Relaxed point defects in Zn2Ti3O8 (P63mc)

Each is one defect in a periodic cell, named by the atoms that it adds and removes. Nearby atoms may have rearranged, and its site needn't be the most stable one. Unless it was free, the lattice is the bulk crystal's, which may come from another functional.

One interstitial Ag atom (AgO128Ti48Zn32, charge +3), relaxed in r2SCAN:
209
Lattice="0 -10.2472 -9.3368 0 -10.2472 9.3368 -11.8325 0 -9.3368" pbc="T T T"
O -11.83 -10.268 -18.17
O -11.822 -8.383 -16.41
O -10.355 -10.985 -16.176
Zn -11.818 -6.634 -15.069
Zn -8.883 -8.605 -14.067
O -10.774 -8.092 -13.809
O -10.238 -12.704 -13.453
O -8.939 -10.462 -13.466
O -11.801 -5.348 -13.495
O -5.951 -10.27 -13.405
Ti -8.849 -13.744 -12.378
Ti -7.37 -11.082 -12.383
Ti -5.943 -8.6 -12.389
Ti -10.361 -11.194 -12.209
Ti -10.385 -5.764 -12.224
O -4.513 -9.43 -11.462
O -8.977 -6.846 -11.532
O -10.326 -14.555 -11.442
O -5.932 -11.922 -11.446
O -7.378 -9.427 -11.443
O -8.859 -11.993 -11.287
O -10.418 -9.445 -11.35
O -11.828 -6.848 -11.308
O -10.302 -4.234 -11.34
Zn -5.932 -13.654 -10.382
Zn -8.869 -8.526 -10.376
Zn -11.826 -17.028 -9.375
Zn -2.999 -12.002 -9.371
Zn -5.917 -6.825 -9.363
Zn -8.869 -11.957 -9.281
O -10.174 -17.985 -8.958
O -2.972 -10.108 -8.894
O -7.56 -7.759 -8.859
O -4.286 -7.782 -8.863
O -5.901 -15.176 -8.839
O -10.513 -12.886 -8.826
O -7.228 -12.883 -8.837
O -4.61 -12.892 -8.843
O -8.873 -10.06 -8.84
O -10.211 -7.759 -8.841
O -5.931 -4.949 -8.842
O -10.489 -2.609 -8.833
O -8.863 -15.34 -8.727
O -5.914 -10.231 -8.704
O -8.89 -5.111 -8.704
Ti -10.279 -19.668 -8.022
Ti -1.503 -9.376 -8.046
Ti -11.746 -1.698 -7.77
Ti -8.843 -17.011 -7.719
Ti -10.305 -14.506 -7.712
Ti -7.424 -14.508 -7.72
Ti -4.405 -14.521 -7.686
Ti -5.887 -11.894 -7.693
Ti -10.403 -9.398 -7.698
Ti -7.384 -9.433 -7.718
Ti -4.51 -9.359 -7.659
Ti -8.856 -6.798 -7.72
Ti -3.001 -6.762 -7.681
Ti -10.31 -4.321 -7.652
Ti -7.433 -4.286 -7.689
O -8.901 -18.803 -6.765
O -10.283 -16.187 -6.784
O -7.431 -16.201 -6.788
O -4.397 -16.178 -6.758
O -8.865 -13.693 -6.765
O -10.399 -11.063 -6.764
O -7.35 -11.067 -6.764
O -4.439 -11.053 -6.766
O -5.923 -8.568 -6.757
O -10.327 -5.951 -6.76
O -4.411 -5.956 -6.771
O -7.444 -5.949 -6.766
O -8.883 -3.441 -6.756
O -5.911 -13.643 -6.663
O -2.958 -13.646 -6.732
O -8.874 -8.529 -6.673
O -2.922 -8.537 -6.726
O -5.933 -3.405 -6.668
O -1.271 -10.821 -6.62
O -11.817 -3.35 -6.644
Zn -5.913 -17.07 -5.728
Zn -8.886 -11.934 -5.735
Zn -2.931 -11.889 -5.669
Zn -5.936 -6.807 -5.705
Zn -8.892 -1.678 -5.702
Ag -0.045 -9.516 -5.521
Zn -5.895 -13.681 -4.68
Zn -3 -8.58 -4.687
Zn -8.886 -8.532 -4.676
Zn -5.928 -3.399 -4.672
Zn -0.021 -13.655 -4.63
O -7.298 -17.873 -4.222
O -4.635 -17.857 -4.198
O -5.976 -15.571 -4.21
O -0.03 -15.548 -4.189
O -10.21 -12.729 -4.173
O -7.54 -12.73 -4.204
O -4.29 -12.715 -4.172
O -8.883 -10.432 -4.197
O -10.528 -7.6 -4.19
O -7.249 -7.591 -4.192
O -4.598 -7.595 -4.188
O -5.921 -5.292 -4.187
O -7.581 -2.478 -4.186
O -4.287 -2.476 -4.188
O -3.004 -15.38 -4.067
O -1.649 -12.721 -4.104
O -2.927 -10.44 -4.109
O -5.912 -10.244 -4.063
O -1.395 -7.653 -4.06
O -8.889 -5.121 -4.071
O -8.963 -15.355 -4.042
O -2.967 -5.145 -4.048
O -0.065 -10.418 -3.843
Ti -7.506 -16.248 -3.102
Ti -4.464 -16.223 -3.058
Ti -1.553 -16.23 -3.059
Ti -8.779 -13.652 -3.109
Ti -7.392 -11.007 -3.051
Ti -5.862 -8.564 -3.061
Ti -7.46 -5.989 -3.062
Ti -10.355 -5.94 -3.061
Ti -4.5 -0.866 -3.063
Ti -3.005 -13.764 -3.041
Ti -10.427 -11.107 -3.04
Ti -4.533 -11.115 -3.027
Ti -11.828 -8.585 -3.045
Ti -1.611 -6.028 -3.031
Ti -4.459 -5.902 -3.025
Ti -2.923 -3.458 -3.044
Ti -1.546 -11.191 -2.841
Ti -0.055 -8.603 -2.771
O -3.014 -17.037 -2.134
O -7.456 -14.585 -2.131
O -4.459 -14.566 -2.114
O -1.562 -14.577 -2.098
O -5.964 -11.914 -2.109
O -10.397 -9.426 -2.116
O -7.353 -9.397 -2.126
O -4.493 -9.427 -2.093
O -8.895 -6.775 -2.13
O -3.012 -6.768 -2.053
O -7.438 -4.311 -2.106
O -4.405 -4.273 -2.104
O -1.52 -4.314 -2.103
O -5.978 -17.099 -2.031
O -0.023 -17.075 -2.024
O -8.869 -11.958 -2.03
O -0.025 -11.948 -1.964
O -1.47 -9.467 -1.953
O -5.929 -6.831 -2.01
O -2.971 -1.721 -2.011
O -3.037 -12.012 -1.936
Zn -3.04 -18.756 -1.123
Zn -5.954 -13.685 -1.055
Zn -8.832 -8.494 -1.13
Zn -0.025 -13.736 -1.029
Zn -3.028 -8.522 -1.01
Zn -0.074 -3.395 -1.015
Zn -8.833 -12.002 -0.055
Zn -5.907 -6.809 -0.006
Zn -2.974 -11.958 0.067
Zn -0.013 -6.776 0.081
O -1.661 -17.979 0.38
O -8.829 -10.085 0.365
O -0.004 -15.175 0.491
O -7.23 -12.91 0.479
O -4.61 -12.899 0.496
O -1.334 -12.894 0.512
O -2.968 -10.061 0.511
O -7.54 -7.768 0.46
O -4.283 -7.752 0.507
O -1.637 -7.751 0.514
O -0.018 -4.875 0.507
O -2.972 -15.355 0.623
O -5.897 -10.236 0.619
O -0.009 -10.233 0.635
O -1.342 -2.553 0.573
O -2.943 -5.079 0.654
Ti -4.416 -14.508 1.61
Ti -1.531 -14.514 1.633
Ti -5.944 -11.898 1.633
Ti -0.007 -11.902 1.645
Ti -7.307 -9.365 1.629
Ti -4.444 -9.432 1.647
Ti -2.967 -6.773 1.632
Ti -1.442 -9.398 1.654
Ti -1.528 -4.266 1.713
O -7.382 -11.055 2.541
O -1.537 -16.196 2.569
O -2.973 -13.703 2.571
O -4.49 -11.077 2.578
O -1.449 -11.066 2.579
O -5.919 -8.575 2.574
O -0.002 -8.573 2.581
O -1.517 -5.922 2.595
O -0.003 -13.669 2.679
O -2.964 -8.521 2.679
Zn -2.961 -11.96 3.626
Zn -0.014 -6.841 3.636
Zn -0.004 -13.671 4.673
Zn -2.985 -8.542 4.681
O -1.638 -12.731 5.157
O -2.97 -10.432 5.157
O -1.345 -7.607 5.153
O -0.018 -10.258 5.287
Ti -1.472 -11.057 6.296
O -0.023 -11.916 7.246
O -1.459 -9.411 7.239

One interstitial Be atom (BeO48Ti18Zn12), loosely relaxed in r2SCAN:
79
Lattice="-8.8744 -5.1236 0 0 -10.2472 0 -5.9162 0 9.3368" pbc="T T T"
Zn -5.915 -6.856 0.027
O -7.205 -12.891 0.413
O -5.906 -4.938 0.447
O -1.324 -2.64 0.429
O -8.901 -10.076 0.493
O -2.941 -10.077 0.458
O -7.549 -7.779 0.479
O -4.289 -7.811 0.469
O -1.621 -7.764 0.471
O -5.95 -10.241 0.628
O -8.889 -5.117 0.612
O -2.987 -5.132 0.623
O -4.423 -2.548 0.555
Ti -6.076 -11.918 1.595
Ti -7.365 -9.369 1.618
Ti -4.482 -9.388 1.608
Ti -1.457 -9.439 1.625
Ti -8.897 -6.81 1.609
Ti -2.887 -6.827 1.601
Ti -4.479 -4.468 1.61
Ti -1.505 -4.313 1.598
Ti -7.462 -4.336 1.651
Be -3.645 -2.116 1.82
O -4.366 -11.198 2.543
O -3.003 -3.33 2.528
O -8.87 -13.711 2.554
O -10.417 -11.054 2.615
O -7.374 -11.085 2.583
O -5.893 -8.615 2.594
O -10.351 -5.989 2.569
O -7.429 -5.966 2.583
O -4.412 -6.001 2.591
O -5.91 -3.427 2.622
O -2.951 -8.578 2.66
O -8.879 -8.545 2.658
Zn -8.907 -11.964 3.591
Zn -5.936 -6.857 3.644
Zn -2.807 -1.595 3.913
Zn -5.861 -3.398 4.623
Zn -8.866 -8.508 4.65
Zn -2.975 -8.528 4.653
O -10.2 -12.722 5.108
O -7.526 -12.721 5.072
O -8.875 -10.405 5.085
O -4.594 -7.586 5.145
O -7.241 -7.573 5.154
O -5.898 -5.277 5.152
O -4.254 -2.453 5.199
O -11.838 -10.206 5.275
O -5.859 -10.23 5.265
O -10.454 -7.577 5.252
O -11.802 -5.243 5.263
O -8.89 -5.144 5.297
Ti -10.403 -11.073 6.228
Ti -7.357 -11.05 6.159
Ti -8.85 -3.452 6.212
Ti -5.912 -8.561 6.302
Ti -7.425 -5.937 6.288
Ti -4.411 -5.94 6.28
Ti -11.821 -8.581 6.356
Ti -10.303 -5.926 6.441
Ti -4.489 -0.829 6.369
O -11.814 -11.908 7.2
O -8.862 -11.933 7.199
O -10.379 -9.444 7.241
O -7.372 -9.418 7.185
O -7.421 -4.256 7.194
O -5.953 -1.643 7.219
O -13.382 -14.524 7.281
O -13.26 -9.417 7.276
O -5.912 -6.809 7.328
O -8.835 -6.747 7.31
O -10.266 -4.235 7.29
O -11.832 -6.815 7.391
Zn -11.832 -13.639 8.236
Zn -8.858 -8.553 8.26
Zn -5.921 -3.407 8.257
Zn -8.706 -11.855 9.054
Zn -5.912 -6.831 9.3

One interstitial Be atom (BeO48Ti18Zn12, charge +1, atomic moments summing to 0.9 μB), loosely relaxed in r2SCAN:
79
Lattice="-8.8744 -5.1236 0 0 -10.2472 0 -5.9162 0 9.3368" pbc="T T T"
Zn -5.918 -6.853 0.029
O -7.215 -12.889 0.431
O -5.908 -4.934 0.449
O -1.324 -2.638 0.43
O -8.902 -10.073 0.494
O -2.943 -10.078 0.453
O -7.552 -7.782 0.487
O -4.293 -7.814 0.478
O -1.625 -7.772 0.476
O -4.44 -2.55 0.543
O -5.948 -10.244 0.634
O -8.884 -5.124 0.612
O -2.988 -5.14 0.62
Ti -6.092 -11.91 1.593
Ti -7.365 -9.359 1.632
Ti -4.476 -9.387 1.601
Ti -1.457 -9.439 1.619
Ti -8.911 -6.808 1.61
Ti -2.89 -6.825 1.613
Ti -4.476 -4.471 1.605
Ti -1.503 -4.316 1.59
Ti -7.465 -4.336 1.664
Be -3.663 -2.12 1.815
O -4.378 -11.197 2.528
O -3.015 -3.331 2.517
O -8.873 -13.711 2.55
O -10.419 -11.058 2.608
O -7.379 -11.078 2.586
O -5.897 -8.612 2.588
O -10.351 -5.982 2.571
O -7.43 -5.965 2.573
O -4.414 -5.997 2.592
O -5.919 -3.425 2.621
O -2.957 -8.583 2.659
O -8.886 -8.543 2.657
Zn -8.911 -11.962 3.594
Zn -5.934 -6.854 3.648
Zn -2.807 -1.592 3.905
Zn -5.855 -3.399 4.626
Zn -8.864 -8.507 4.654
Zn -2.967 -8.531 4.658
O -10.196 -12.72 5.108
O -7.523 -12.72 5.082
O -8.871 -10.405 5.09
O -7.234 -7.574 5.156
O -4.59 -7.586 5.159
O -5.897 -5.28 5.155
O -4.251 -2.448 5.2
O -11.838 -10.208 5.278
O -5.861 -10.226 5.265
O -10.456 -7.576 5.256
O -11.802 -5.247 5.268
O -8.89 -5.143 5.299
Ti -10.395 -11.078 6.23
Ti -7.349 -11.049 6.156
Ti -8.844 -3.451 6.212
Ti -5.904 -8.565 6.311
Ti -7.421 -5.942 6.283
Ti -4.403 -5.94 6.281
Ti -11.816 -8.58 6.352
Ti -10.3 -5.924 6.443
Ti -4.483 -0.829 6.367
O -11.81 -11.905 7.2
O -8.852 -11.935 7.198
O -10.377 -9.443 7.233
O -7.367 -9.417 7.176
O -7.419 -4.26 7.187
O -5.948 -1.642 7.213
O -13.375 -14.525 7.281
O -13.258 -9.415 7.262
O -5.902 -6.815 7.328
O -8.833 -6.75 7.302
O -10.262 -4.235 7.277
O -11.826 -6.82 7.39
Zn -11.823 -13.633 8.249
Zn -8.858 -8.553 8.259
Zn -5.921 -3.404 8.256
Zn -8.716 -11.865 9.056
Zn -5.922 -6.826 9.302

One interstitial Be atom (BeO128Ti48Zn32, charge +2), relaxed in r2SCAN:
209
Lattice="0 -10.2472 -9.3368 0 -10.2472 9.3368 -11.8325 0 -9.3368" pbc="T T T"
O -10.557 -10.987 -15.946
Zn -11.829 -13.669 -14.022
Zn -8.866 -8.535 -14.016
O -10.205 -12.715 -13.539
O -8.883 -10.423 -13.538
O -10.509 -7.603 -13.537
O -5.915 -10.244 -13.413
Ti -8.869 -13.718 -12.407
Ti -10.352 -11.103 -12.372
Ti -7.347 -11.083 -12.414
Ti -5.923 -8.58 -12.389
Ti -10.308 -5.946 -12.417
O -10.321 -14.535 -11.469
O -5.92 -11.913 -11.47
O -10.417 -9.431 -11.475
O -7.364 -9.42 -11.464
O -8.877 -6.792 -11.466
O -10.305 -4.299 -11.46
O -8.887 -11.95 -11.362
O -4.485 -9.426 -11.449
Zn -5.923 -13.664 -10.408
Zn -8.878 -8.534 -10.411
Zn -11.829 -17.021 -9.385
Zn -8.875 -11.955 -9.353
Zn -3.016 -11.985 -9.386
Zn -11.83 -6.804 -9.351
Zn -5.886 -6.835 -9.35
O -5.923 -15.205 -8.855
O -10.508 -12.896 -8.869
O -7.245 -12.898 -8.864
O -4.62 -12.911 -8.872
O -8.869 -10.061 -8.879
O -10.195 -7.766 -8.878
O -7.536 -7.768 -8.864
O -4.24 -7.797 -8.876
O -5.91 -4.951 -8.855
O -10.258 -18.026 -8.829
O -0.002 -10.245 -8.767
O -2.926 -10.121 -8.824
O -10.482 -2.596 -8.832
O -8.875 -15.379 -8.725
O -11.831 -10.239 -8.743
O -5.906 -10.243 -8.725
O -8.878 -5.117 -8.729
Ti -10.341 -19.635 -7.849
Ti -1.492 -9.385 -7.846
Ti -8.855 -17.017 -7.672
Ti -10.32 -14.532 -7.722
Ti -7.434 -14.519 -7.739
Ti -4.41 -14.544 -7.721
Ti -11.83 -11.906 -7.728
Ti -5.91 -11.913 -7.713
Ti -10.395 -9.405 -7.727
Ti -7.376 -9.431 -7.743
Ti -4.499 -9.395 -7.675
Ti -8.852 -6.798 -7.748
Ti -2.98 -6.768 -7.674
Ti -10.315 -4.321 -7.683
Ti -7.425 -4.294 -7.718
O -10.329 -16.21 -6.785
O -7.435 -16.207 -6.776
O -4.396 -16.203 -6.787
O -8.877 -13.706 -6.788
O -2.958 -13.693 -6.789
O -10.389 -11.069 -6.797
O -7.36 -11.079 -6.792
O -4.463 -11.081 -6.782
O -5.916 -8.58 -6.78
O -10.321 -5.958 -6.788
O -7.435 -5.955 -6.786
O -4.399 -5.957 -6.776
O -8.879 -3.447 -6.79
O -8.884 -18.791 -6.691
O -5.92 -13.662 -6.686
O -8.871 -8.537 -6.697
O -2.95 -8.542 -6.69
O -5.913 -3.413 -6.685
O -1.279 -10.985 -6.608
O 0 -8.772 -6.606
Be -0.001 -10.248 -5.808
Zn -5.899 -17.071 -5.712
Zn -8.882 -11.957 -5.73
Zn -2.928 -11.94 -5.733
Zn -0.004 -6.858 -5.736
Zn -5.927 -6.827 -5.712
Zn -8.907 -1.696 -5.742
Zn -11.83 -13.658 -4.683
Zn -5.909 -13.665 -4.682
Zn -8.873 -8.541 -4.691
Zn -2.963 -8.532 -4.677
Zn -5.917 -3.414 -4.681
O -7.233 -17.841 -4.199
O -4.585 -17.846 -4.19
O -5.912 -15.551 -4.191
O 0 -15.557 -4.21
O -10.198 -12.714 -4.192
O -7.549 -12.721 -4.204
O -4.274 -12.718 -4.2
O -1.625 -12.716 -4.2
O -8.879 -10.427 -4.192
O -2.95 -10.421 -4.199
O 0 -10.245 -4.201
O -10.51 -7.605 -4.19
O -7.245 -7.598 -4.191
O -4.598 -7.594 -4.199
O -1.323 -7.602 -4.2
O -5.92 -5.302 -4.192
O -0.001 -5.303 -4.199
O -7.558 -2.471 -4.203
O -4.28 -2.471 -4.206
O -8.867 -15.372 -4.075
O -2.959 -15.375 -4.073
O -5.916 -10.245 -4.075
O -8.873 -5.127 -4.075
O -2.966 -5.125 -4.075
Ti -4.403 -16.21 -3.055
Ti -1.514 -16.203 -3.062
Ti -8.863 -13.705 -3.067
Ti -2.963 -13.719 -3.069
Ti -7.362 -11.079 -3.069
Ti -4.488 -11.085 -3.072
Ti -5.909 -8.581 -3.053
Ti -10.32 -5.954 -3.067
Ti -7.43 -5.962 -3.056
Ti -1.527 -5.948 -3.079
Ti -2.969 -3.456 -3.07
Ti -4.472 -0.831 -3.067
Ti -7.427 -16.207 -3.045
Ti -10.39 -11.085 -3.041
Ti -1.482 -11.103 -3.034
Ti -11.831 -8.583 -3.038
Ti 0.001 -8.537 -3.026
Ti -4.408 -5.957 -3.045
O -2.953 -17.026 -2.114
O -7.433 -14.542 -2.119
O -4.392 -14.539 -2.119
O -1.512 -14.537 -2.13
O -5.914 -11.914 -2.13
O 0 -11.883 -2.14
O -10.384 -9.416 -2.096
O -7.348 -9.426 -2.114
O -4.47 -9.42 -2.125
O -1.415 -9.43 -2.137
O -8.88 -6.777 -2.116
O -2.957 -6.792 -2.129
O -7.441 -4.292 -2.119
O -4.401 -4.292 -2.121
O -1.531 -4.3 -2.123
O -5.912 -17.084 -2.012
O 0.001 -17.074 -2.02
O -8.867 -11.961 -2.021
O -2.945 -11.95 -2.023
O -5.921 -6.836 -2.013
O 0 -6.842 -2.024
O -2.966 -1.714 -2.021
Zn -2.989 -18.77 -1.092
Zn -5.91 -13.665 -1.068
Zn -0.001 -13.655 -1.069
Zn -8.843 -8.518 -1.101
Zn -2.956 -8.535 -1.075
Zn -0.007 -3.457 -1.103
Zn -8.822 -11.986 -0.049
Zn -2.95 -11.953 -0.015
Zn -5.946 -6.847 -0.012
O -1.573 -18.023 0.51
O -0.001 -15.17 0.469
O -7.216 -12.909 0.466
O -4.586 -12.894 0.474
O -1.321 -12.897 0.467
O -8.907 -10.123 0.513
O -2.962 -10.06 0.458
O -7.596 -7.799 0.46
O -4.294 -7.769 0.471
O -1.635 -7.765 0.459
O -0.002 -4.897 0.452
O -1.355 -2.596 0.505
O -2.959 -15.377 0.613
O -5.926 -10.242 0.612
O -2.955 -5.116 0.607
Ti -0.002 -1.723 1.482
Ti -4.398 -14.515 1.6
Ti -1.512 -14.53 1.617
Ti -5.923 -11.912 1.622
Ti -4.456 -9.43 1.597
Ti -1.436 -9.405 1.606
Ti -2.978 -6.798 1.587
Ti -7.335 -9.396 1.661
Ti -1.522 -4.317 1.658
O -2.954 -13.703 2.549
O -4.472 -11.077 2.546
O -1.441 -11.068 2.539
O 0.001 -8.576 2.543
O -1.508 -16.208 2.553
O 0 -13.655 2.65
O -7.37 -11.081 2.554
O -5.917 -8.577 2.556
O -2.96 -8.536 2.639
O -1.515 -5.956 2.551
O -0.001 -3.406 2.638
Zn -2.945 -11.95 3.608
Zn -0.003 -6.847 3.621
Zn -2.952 -8.541 4.646
O -1.631 -12.714 5.146
O -2.952 -10.426 5.145
O -1.32 -7.604 5.147
O -0.001 -10.249 5.293
Ti -1.444 -11.083 6.296
O 0 -11.924 7.238
O -1.448 -9.414 7.242

One interstitial Al atom (AlO48Ti18Zn12, charge +3), loosely relaxed in r2SCAN:
79
Lattice="-8.8744 -5.1236 0 0 -10.2472 0 -5.9162 0 9.3368" pbc="T T T"
O -7.286 -12.885 0.463
O -2.952 -10.117 0.465
O -8.877 -10.005 0.454
O -4.231 -7.811 0.456
O -1.579 -7.753 0.474
O -7.523 -7.748 0.461
O -8.877 -5.127 0.527
O -5.927 -5.015 0.48
O -4.654 -2.689 0.454
O -1.382 -2.613 0.478
O -5.921 -10.25 0.634
O -2.961 -5.127 0.63
Ti -1.522 -9.366 1.371
Ti -8.885 -6.883 1.371
Ti -7.355 -4.256 1.366
Ti -5.872 -11.908 1.657
Ti -7.382 -9.467 1.655
Ti -4.51 -9.379 1.659
Ti -3.003 -6.778 1.654
Ti -4.373 -4.267 1.657
Ti -1.512 -4.335 1.656
O -10.378 -11.092 2.556
O -7.373 -11.098 2.556
O -4.458 -11.087 2.553
O -5.927 -8.568 2.554
O -2.935 -8.556 2.616
O -8.879 -8.516 2.616
O -4.414 -5.968 2.562
O -5.937 -3.433 2.618
O -2.961 -3.446 2.56
O -8.873 -13.845 2.667
O -10.204 -5.887 2.668
O -7.552 -5.894 2.665
Zn -8.871 -12.001 3.627
Zn -5.957 -6.82 3.629
Al -8.875 -5.127 3.552
Zn -2.927 -1.68 3.63
Zn -8.866 -8.548 4.65
Zn -2.964 -8.531 4.65
Zn -5.902 -3.403 4.65
O -8.857 -10.438 5.117
O -10.473 -7.556 5.15
O -4.609 -7.596 5.116
O -4.271 -2.446 5.116
O -10.18 -12.756 5.152
O -11.828 -10.243 5.209
O -7.265 -7.567 5.171
O -11.796 -5.284 5.175
O -5.956 -5.288 5.151
O -7.552 -2.503 5.169
O -5.913 -10.243 5.266
O -8.87 -5.121 5.261
Ti -10.397 -11.074 6.222
Ti -11.828 -8.587 6.22
Ti -4.394 -5.947 6.214
Ti -7.361 -11.059 6.266
Ti -5.9 -8.586 6.274
Ti -4.49 -0.84 6.271
Ti -10.381 -5.972 6.39
Ti -7.383 -6 6.395
Ti -8.855 -3.392 6.394
O -13.347 -14.53 7.221
O -11.836 -11.888 7.174
O -13.252 -9.414 7.17
O -10.404 -9.423 7.176
O -7.361 -9.41 7.217
O -5.913 -1.665 7.219
O -8.884 -11.94 7.326
O -11.835 -6.842 7.326
O -8.879 -6.752 7.268
O -5.897 -6.823 7.325
O -10.284 -4.295 7.263
O -7.456 -4.309 7.268
Zn -11.815 -13.606 8.187
Zn -8.924 -8.546 8.191
Zn -5.875 -3.454 8.185
Zn -8.965 -11.99 9.3
Zn -11.768 -6.892 9.298
Zn -5.905 -6.746 9.3

One interstitial Al atom (AlO48Ti18Zn12, charge +1), loosely relaxed in r2SCAN:
79
Lattice="-8.8744 -5.1236 0 0 -10.2472 0 -5.9162 0 9.3368" pbc="T T T"
Zn -5.946 -6.866 0.025
O -4.293 -7.841 0.443
O -7.262 -12.907 0.473
O -2.914 -10.29 0.474
O -8.931 -10.057 0.455
O -1.648 -7.85 0.513
O -7.623 -7.759 0.515
O -5.936 -4.958 0.481
O -4.531 -2.605 0.515
O -1.493 -2.498 0.458
O -5.992 -10.26 0.626
O -3.016 -5.163 0.6
O -8.924 -5.15 0.649
Al -3.031 -1.755 1.252
Ti -1.525 -4.34 1.547
Ti -5.986 -11.949 1.603
Ti -4.513 -9.402 1.568
Ti -2.989 -6.79 1.638
Ti -7.438 -4.305 1.633
Ti -4.456 -4.337 1.605
Ti -7.373 -9.442 1.672
Ti -1.46 -9.364 1.748
Ti -8.828 -6.825 1.735
O -2.978 -3.29 2.429
O -4.329 -11.188 2.453
O -1.616 -0.936 2.516
O -8.89 -13.745 2.637
O -10.432 -11.057 2.579
O -7.375 -11.103 2.611
O -5.909 -8.616 2.583
O -4.416 -5.967 2.591
O -8.91 -8.567 2.664
O -2.989 -8.567 2.679
O -7.456 -5.97 2.657
O -5.927 -3.446 2.656
Zn -8.974 -11.977 3.593
Zn -5.898 -6.866 3.655
Zn -3 -1.674 3.884
Zn -5.869 -3.454 4.64
Zn -11.819 -13.647 4.692
Zn -8.904 -8.477 4.653
O -8.895 -10.376 5.075
O -7.518 -2.504 5.076
O -10.182 -12.705 5.18
O -10.507 -7.57 5.214
O -7.245 -7.609 5.179
O -4.582 -7.605 5.187
O -5.893 -5.317 5.161
O -4.307 -2.47 5.235
O -11.813 -10.239 5.325
O -5.839 -10.221 5.252
O -11.833 -5.26 5.256
O -8.887 -5.108 5.325
Ti -7.379 -11.08 5.901
Ti -11.821 -8.599 6.344
Ti -5.912 -8.556 6.339
Ti -4.393 -5.952 6.292
Ti -7.436 -5.936 6.271
Ti -10.37 -11.104 6.396
Ti -10.305 -5.928 6.365
Ti -8.864 -3.414 6.392
Ti -4.469 -0.821 6.412
O -8.776 -11.889 7.239
O -7.358 -9.474 7.249
O -7.402 -4.276 7.23
O -13.382 -14.533 7.315
O -11.814 -11.906 7.268
O -13.254 -9.428 7.277
O -10.37 -9.409 7.268
O -8.852 -6.754 7.271
O -5.924 -6.831 7.346
O -10.281 -4.256 7.303
O -5.978 -1.621 7.276
O -11.841 -6.821 7.39
Zn -11.802 -13.635 8.308
Zn -8.875 -8.493 8.254
Zn -5.89 -3.448 8.264
Zn -7.268 -11.01 8.589
Zn -5.955 -6.847 9.317

One interstitial Al atom (AlO48Ti18Zn12, charge +2, atomic moments summing to 0.9 μB), loosely relaxed in r2SCAN:
79
Lattice="-8.8744 -5.1236 0 0 -10.2472 0 -5.9162 0 9.3368" pbc="T T T"
Zn -5.95 -6.869 0.025
O -7.264 -12.907 0.486
O -2.907 -10.285 0.483
O -8.93 -10.057 0.461
O -1.65 -7.853 0.518
O -7.625 -7.761 0.521
O -4.296 -7.844 0.453
O -5.939 -4.958 0.489
O -4.539 -2.607 0.51
O -1.487 -2.492 0.467
O -5.983 -10.255 0.63
O -3.012 -5.162 0.605
O -8.92 -5.144 0.656
Al -3.036 -1.757 1.24
Ti -1.526 -4.342 1.549
Ti -5.99 -11.953 1.605
Ti -4.521 -9.397 1.573
Ti -2.991 -6.795 1.636
Ti -7.434 -4.309 1.634
Ti -4.459 -4.336 1.603
Ti -7.383 -9.447 1.668
Ti -8.834 -6.832 1.745
Ti -1.467 -9.363 1.76
O -4.335 -11.188 2.438
O -2.984 -3.29 2.42
O -1.611 -0.93 2.52
O -8.894 -13.751 2.628
O -10.436 -11.058 2.568
O -7.384 -11.103 2.6
O -5.915 -8.62 2.575
O -7.459 -5.968 2.644
O -4.421 -5.968 2.578
O -8.911 -8.564 2.666
O -2.993 -8.573 2.681
O -5.929 -3.44 2.658
Zn -8.984 -11.98 3.595
Zn -5.899 -6.868 3.659
Zn -3.003 -1.671 3.883
Zn -5.862 -3.455 4.648
Zn -11.816 -13.647 4.706
Zn -8.901 -8.475 4.663
O -8.889 -10.378 5.072
O -7.515 -2.505 5.078
O -10.177 -12.702 5.182
O -5.84 -10.217 5.248
O -10.507 -7.567 5.219
O -7.239 -7.606 5.178
O -4.583 -7.604 5.193
O -5.891 -5.318 5.162
O -4.302 -2.466 5.237
O -11.815 -10.238 5.32
O -11.834 -5.263 5.261
O -8.889 -5.108 5.319
Ti -7.372 -11.083 5.886
Ti -11.817 -8.604 6.343
Ti -5.914 -8.559 6.344
Ti -7.44 -5.933 6.266
Ti -4.386 -5.95 6.288
Ti -10.37 -11.103 6.4
Ti -10.298 -5.927 6.365
Ti -8.863 -3.421 6.399
Ti -4.469 -0.821 6.416
O -8.766 -11.888 7.231
O -7.355 -9.472 7.243
O -7.401 -4.277 7.231
O -13.381 -14.531 7.316
O -11.813 -11.905 7.266
O -13.253 -9.427 7.269
O -10.367 -9.41 7.267
O -8.849 -6.755 7.27
O -5.916 -6.833 7.341
O -10.281 -4.257 7.3
O -5.974 -1.618 7.274
O -11.837 -6.821 7.388
Zn -11.803 -13.633 8.305
Zn -8.874 -8.494 8.253
Zn -5.889 -3.446 8.261
Zn -7.263 -11.006 8.587
Zn -5.959 -6.848 9.313
